Relaxed point defects in Er8Os5Cu3 (Pm-3m)

Each is one defect in a periodic cell, named by the atoms that it adds and removes. Nearby atoms may have rearranged, and its site needn't be the most stable one. Unless it was free, the lattice is the bulk crystal's, which may come from another functional.

One Os vacancy (Cu9Er24Os14), relaxed in r2SCAN:
47
Lattice="6.7353 0 -6.7353 0 -6.7353 6.7353 -13.4706 -13.4706 6.7353" pbc="T T T"
Er 5.013 -1.722 -5.005
Os 3.375 -3.361 -3.361
Os 3.368 0 -3.368
Er -1.701 -8.437 -1.701
Er 1.693 -5.043 -1.706
Er 5.013 -5.005 -1.722
Er 1.731 -1.722 -1.722
Os -3.378 -10.113 -0.003
Cu -3.368 -6.735 0
Os 0 -6.735 0
Cu 3.3 -6.744 -0.008
Cu -0.008 -3.435 -0.008
Os 3.368 -3.368 0
Er -1.693 -11.768 1.703
Er -5.013 -11.748 1.722
Er -5.032 -8.428 1.703
Er -1.703 -8.438 1.693
Er 1.693 -8.441 1.693
Er -1.706 -5.043 1.693
Er 1.689 -5.047 1.689
Cu -0.008 -6.744 3.3
Cu -6.727 -13.462 3.435
Os -3.378 -13.473 3.358
Os -6.738 -10.113 3.358
Os -3.368 -10.103 3.368
Os 0.003 -10.093 3.378
Cu -6.735 -6.735 3.368
Os -3.358 -6.733 3.378
Os 0 -3.368 3.368
Er -8.424 -15.159 5.047
Er -5.029 -15.163 5.043
Er -8.428 -11.765 5.043
Er -5.032 -11.768 5.042
Er -1.703 -11.777 5.032
Er -1.722 -8.458 5.013
Er -5.042 -8.438 5.032
Cu -6.727 -16.771 6.744
Cu -10.036 -13.462 6.744
Os -6.735 -13.471 6.735
Cu -6.735 -10.103 6.735
Os -3.358 -10.093 6.738
Er -8.428 -15.163 8.441
Er -5.034 -11.769 8.437
Er -8.466 -18.484 8.457
Er -11.749 -15.201 8.457
Os -10.11 -16.845 10.096
Er -11.749 -18.484 11.74
